Relaxed crystal structures

Ba2MgC6O6N6 (R-3), relaxed in r2SCAN:
{"group": "R-3", "cell": {"a": 6.986, "c": 16.975}, "sites": [["Ba", "6c", 0, 0, 0.216], ["Mg", "3a", 0, 0, 0], ["C", "18f", 0.0583, 0.2121, 0.5896], ["O", "18f", 0.0265, 0.7772, 0.0778], ["N", "18f", 0.0595, 0.219, 0.4101]]}

C6H12PN3 (R3m), relaxed in r2SCAN:
{"group": "R3m", "cell": {"a": 9.609, "c": 7.052}, "sites": [["C", "9b", 0.0824, 0.9176, 0], ["C", "9b", 0.2371, 0.7629, 0.3971], ["H", "9b", 0.0823, 0.9177, 0.1551], ["H", "9b", 0.1443, 0.8557, 0.948], ["H", "18c", 0.1104, 0.4056, 0.3569], ["P", "3a", 0, 0, 0.5919], ["N", "9b", 0.248, 0.752, 0.6035]]}

NaC6H3O4N2·2H2O (P-1), relaxed in r2SCAN:
{"group": "P-1", "cell": {"a": 7.55, "b": 7.87, "c": 8.401, "alpha": 69.45, "beta": 71.99, "gamma": 86.71}, "sites": [["Na", "2i", 0.2246, 0.0239, 0.3605], ["C", "2i", 0.1403, 0.6501, 0.2561], ["C", "2i", 0.278, 0.337, 0.9287], ["C", "2i", 0.3494, 0.651, 0.1816], ["C", "2i", 0.3564, 0.8766, 0.877], ["C", "2i", 0.381, 0.4571, 0.7626], ["C", "2i", 0.4524, 0.765, 0.0107], ["O", "2i", 0.0372, 0.5196, 0.2915], ["O", "2i", 0.0605, 0.8359, 0.6488], ["O", "2i", 0.0868, 0.7974, 0.2917], ["O", "2i", 0.1893, 0.8291, 0.9129], ["O", "2i", 0.2533, 0.2005, 0.5403], ["O", "2i", 0.4529, 1.0026, 0.7414], ["N", "2i", 0.3616, 0.2295, 0.0423], ["N", "2i", 0.4331, 0.5373, 0.2925], ["H", "2i", 0.0565, 0.2091, 0.6455], ["H", "2i", 0.0219, 0.71, 0.6792], ["H", "2i", 0.1056, 0.8398, 0.7459], ["H", "2i", 0.1268, 0.3284, 0.97], ["H", "2i", 0.3134, 0.3228, 0.4701], ["H", "2i", 0.313, 0.5493, 0.6727], ["H", "2i", 0.3307, 0.1299, 0.6162]]}

C2H6TeI2 (C2/c), relaxed in r2SCAN:
{"group": "C2/c", "cell": {"a": 7.339, "b": 15.397, "c": 7.8, "beta": 98.72}, "sites": [["C", "8f", 0.1598, 0.1793, 0.1352], ["H", "8f", 0.0692, 0.2093, 0.0287], ["H", "8f", 0.2114, 0.2262, 0.2349], ["H", "8f", 0.2287, 0.3563, 0.9103], ["Te", "4e", 0, 0.0857, 0.25], ["I", "8f", 0.2168, 0.4119, 0.4391]]}

Si2C6H18S (C2/c), relaxed in r2SCAN:
{"group": "C2/c", "cell": {"a": 18.116, "b": 5.826, "c": 11.838, "beta": 109.19}, "sites": [["Si", "8f", 0.0982, 0.1034, 0.254], ["C", "8f", 0.0776, 0.282, 0.1163], ["C", "8f", 0.1302, 0.2887, 0.3903], ["C", "8f", 0.1764, 0.1113, 0.7613], ["H", "8f", 0.039, 0.4257, 0.1162], ["H", "8f", 0.0512, 0.1824, 0.0348], ["H", "8f", 0.0907, 0.4328, 0.3845], ["H", "8f", 0.1324, 0.3535, 0.1118], ["H", "8f", 0.1341, 0.1898, 0.4704], ["H", "8f", 0.1572, 0.2341, 0.6879], ["H", "8f", 0.1881, 0.3588, 0.4012], ["H", "8f", 0.1927, 0.2073, 0.8451], ["H", "8f", 0.2284, 0.0236, 0.7558], ["S", "4e", 0, 0.8895, 0.25]]}
